Relaxed structures: F-43m BAs(110) on P2/c ScTaO4(010)

3 cells of BAs(110) on 2 of ScTaO4(010), with [001] along [100]; the film is strained by +1.9% and −0.7% in the plane and +0.0% along its normal. The learned potential PET-MAD placed the film on the substrate, for up to three pairs of terminations. DFT then relaxed up to 6 Å on each side of the interface, with the rest of the substrate held and the rest of the film rigid, and the same atoms of each slab alone.

The interface (42 As, 42 B, 64 O, 16 Sc and 16 Ta atoms), relaxed in r2SCAN+rVV10:
180
Lattice="4.8034 0 0 0.2598 10.2136 0 0 0 60.48" pbc="T T F"
O 3.561 0.28 7.638
O 1.292 2.287 7.637
O 3.691 5.387 7.638
O 1.422 7.393 7.637
Sc 4.893 3.837 8.247
Sc 5.023 8.944 8.247
Ta 2.425 1.281 8.725
Ta 2.554 6.388 8.725
O 3.543 2.829 9.258
O 1.44 4.843 9.262
O 3.673 7.936 9.258
O 1.57 9.949 9.262
O 3.469 0.292 10.411
O 1.389 2.269 10.409
O 3.599 5.398 10.411
O 1.519 7.376 10.409
Ta 2.499 3.831 10.87
Ta 2.629 8.938 10.87
Sc 0.033 1.276 11.628
Sc 0.163 6.382 11.628
O 3.742 3.024 12.025
O 1.253 4.637 12.027
O 3.872 8.131 12.025
O 1.383 9.744 12.027
O 3.681 0.482 13.303
O 1.187 2.072 13.303
O 3.811 5.589 13.303
O 1.317 7.178 13.303
Sc 0.097 3.83 13.658
Sc 0.227 8.937 13.658
Ta 2.434 1.277 14.483
Ta 2.564 6.383 14.483
O 3.522 2.881 14.892
O 1.476 4.779 14.892
O 3.652 7.988 14.892
O 1.605 9.886 14.892
O 3.458 0.328 16.089
O 1.411 2.226 16.089
O 3.587 5.434 16.089
O 1.541 7.333 16.089
Ta 2.499 3.83 16.497
Ta 2.629 8.937 16.497
Sc 0.032 1.277 17.322
Sc 0.162 6.383 17.322
O 3.746 3.035 17.677
O 1.252 4.625 17.677
O 3.876 8.142 17.677
O 1.382 9.732 17.677
O 3.681 0.482 18.978
O 1.187 2.072 18.978
O 3.811 5.589 18.978
O 1.317 7.178 18.978
Sc 0.097 3.83 19.334
Sc 0.227 8.937 19.334
Ta 2.434 1.277 20.158
Ta 2.564 6.383 20.158
O 3.522 2.881 20.567
O 1.476 4.779 20.567
O 3.652 7.988 20.567
O 1.605 9.886 20.567
O 3.458 0.328 21.764
O 1.411 2.226 21.764
O 3.587 5.434 21.764
O 1.541 7.333 21.764
Ta 2.499 3.83 22.173
Ta 2.629 8.937 22.173
Sc 0.032 1.277 22.997
Sc 0.162 6.383 22.997
O 3.746 3.035 23.353
O 1.252 4.625 23.353
O 3.876 8.142 23.353
O 1.382 9.732 23.353
O 3.844 5.606 24.612
O 1.324 7.223 24.623
O 3.696 0.483 24.694
O 1.208 2.054 24.681
Sc 4.88 3.814 24.983
Sc 0.231 8.943 25.01
Ta 2.57 6.369 25.776
Ta 2.432 1.279 25.887
O 1.546 4.747 26.026
O 3.574 2.847 26.312
O 3.703 7.971 26.327
O 1.635 9.849 26.276
O 3.495 5.5 27.362
O 1.491 7.342 27.381
O 3.507 0.257 27.513
O 1.46 2.11 27.506
Ta 2.415 3.853 27.791
Ta 2.63 8.917 27.822
O 0.946 4.595 28.49
Sc 4.939 6.385 28.523
Sc 4.811 1.192 28.865
O 1.359 9.656 29.067
O 3.592 7.891 29.282
O 3.459 3.792 29.389
B 2.873 4.113 30.692
As 1.788 6.01 30.736
B 3.054 7.709 30.673
B 3.069 0.914 30.791
As 1.623 2.44 30.844
As 2.152 9.496 31.059
As 4.185 4.244 32.405
As 4.323 7.678 32.418
B 0.657 5.949 32.459
B 0.718 9.398 32.505
As 4.122 0.887 32.556
B 0.546 2.537 32.556
B 3.008 4.271 34.141
B 3.103 7.662 34.136
B 2.909 0.856 34.202
As 1.766 2.577 34.195
As 1.841 5.974 34.156
As 1.962 9.375 34.195
As 4.122 0.868 35.856
B 0.561 2.56 35.857
As 4.208 4.273 35.856
B 0.647 5.965 35.857
As 4.295 7.678 35.856
B 0.734 9.369 35.857
B 2.919 0.858 37.547
As 1.764 2.571 37.547
B 3.006 4.263 37.547
As 1.85 5.975 37.547
B 3.092 7.667 37.547
As 1.937 9.38 37.547
As 4.122 0.868 39.237
B 0.561 2.56 39.238
As 4.208 4.273 39.237
B 0.647 5.965 39.238
As 4.295 7.678 39.237
B 0.734 9.369 39.238
B 2.919 0.858 40.928
As 1.764 2.571 40.928
B 3.006 4.263 40.928
As 1.85 5.975 40.928
B 3.092 7.667 40.928
As 1.937 9.38 40.928
As 4.122 0.868 42.618
B 0.561 2.56 42.619
As 4.208 4.273 42.618
B 0.647 5.965 42.619
As 4.295 7.678 42.618
B 0.734 9.369 42.619
B 2.919 0.858 44.309
As 1.764 2.571 44.309
B 3.006 4.263 44.309
As 1.85 5.975 44.309
B 3.092 7.667 44.309
As 1.937 9.38 44.309
As 4.122 0.868 45.999
B 0.561 2.56 46
As 4.208 4.273 45.999
B 0.647 5.965 46
As 4.295 7.678 45.999
B 0.734 9.369 46
B 2.919 0.858 47.69
As 1.764 2.571 47.69
B 3.006 4.263 47.69
As 1.85 5.975 47.69
B 3.092 7.667 47.69
As 1.937 9.38 47.69
As 4.117 0.872 49.377
B 0.555 2.562 49.363
As 4.204 4.276 49.377
B 0.641 5.966 49.363
As 4.29 7.681 49.377
B 0.728 9.371 49.363
B 2.916 0.856 51.076
As 1.791 2.574 51.067
B 3.003 4.26 51.076
As 1.878 5.979 51.067
B 3.09 7.665 51.076
As 1.964 9.383 51.067
B 0.289 2.581 52.375
B 0.376 5.985 52.375
B 0.462 9.39 52.375
As 4.052 0.892 52.894
As 4.138 4.296 52.894
As 4.225 7.701 52.894

The strained slab of F-43m BAs(110) alone (42 As and 42 B atoms), relaxed in r2SCAN+rVV10:
84
Lattice="4.8034 0 0 0.2598 10.2136 0 0 0 35.84" pbc="T T F"
As 1.718 2.619 6.787
As 1.803 6.023 6.787
As 1.89 9.428 6.787
B 2.67 0.903 7.321
B 2.757 4.308 7.321
B 2.843 7.712 7.322
As 4.183 0.894 8.627
B 0.594 2.581 8.619
As 4.269 4.298 8.627
B 0.68 5.986 8.619
As 4.356 7.703 8.627
B 0.767 9.39 8.619
B 2.945 0.879 10.327
As 1.795 2.59 10.308
B 3.032 4.283 10.327
As 1.881 5.995 10.307
B 3.118 7.688 10.327
As 1.968 9.399 10.307
As 4.157 0.887 12.003
B 0.596 2.579 12.003
As 4.244 4.292 12.003
B 0.683 5.984 12.003
As 4.331 7.696 12.003
B 0.77 9.388 12.003
B 2.955 0.877 13.694
As 1.799 2.59 13.693
B 3.041 4.282 13.694
As 1.886 5.994 13.693
B 3.128 7.686 13.694
As 1.972 9.399 13.693
As 4.157 0.887 15.384
B 0.596 2.579 15.384
As 4.244 4.292 15.384
B 0.683 5.984 15.384
As 4.331 7.696 15.384
B 0.77 9.388 15.384
B 2.955 0.877 17.075
As 1.799 2.59 17.074
B 3.041 4.282 17.075
As 1.886 5.994 17.074
B 3.128 7.686 17.075
As 1.972 9.399 17.074
As 4.157 0.887 18.765
B 0.596 2.579 18.765
As 4.244 4.292 18.765
B 0.683 5.984 18.765
As 4.331 7.696 18.765
B 0.77 9.388 18.765
B 2.955 0.877 20.456
As 1.799 2.59 20.455
B 3.041 4.282 20.456
As 1.886 5.994 20.455
B 3.128 7.686 20.456
As 1.972 9.399 20.455
As 4.157 0.887 22.146
B 0.596 2.579 22.146
As 4.244 4.292 22.146
B 0.683 5.984 22.146
As 4.331 7.696 22.146
B 0.77 9.388 22.146
B 2.955 0.877 23.837
As 1.799 2.59 23.836
B 3.041 4.282 23.837
As 1.886 5.994 23.836
B 3.128 7.686 23.837
As 1.972 9.399 23.836
As 4.152 0.891 25.523
B 0.59 2.581 25.51
As 4.239 4.295 25.523
B 0.677 5.985 25.51
As 4.325 7.7 25.523
B 0.763 9.39 25.51
B 2.952 0.875 27.223
As 1.827 2.593 27.213
B 3.038 4.279 27.223
As 1.913 5.998 27.213
B 3.125 7.684 27.223
As 2 9.402 27.213
B 0.325 2.6 28.522
B 0.411 6.004 28.522
B 0.498 9.409 28.522
As 4.087 0.911 29.041
As 4.174 4.315 29.041
As 4.26 7.72 29.041
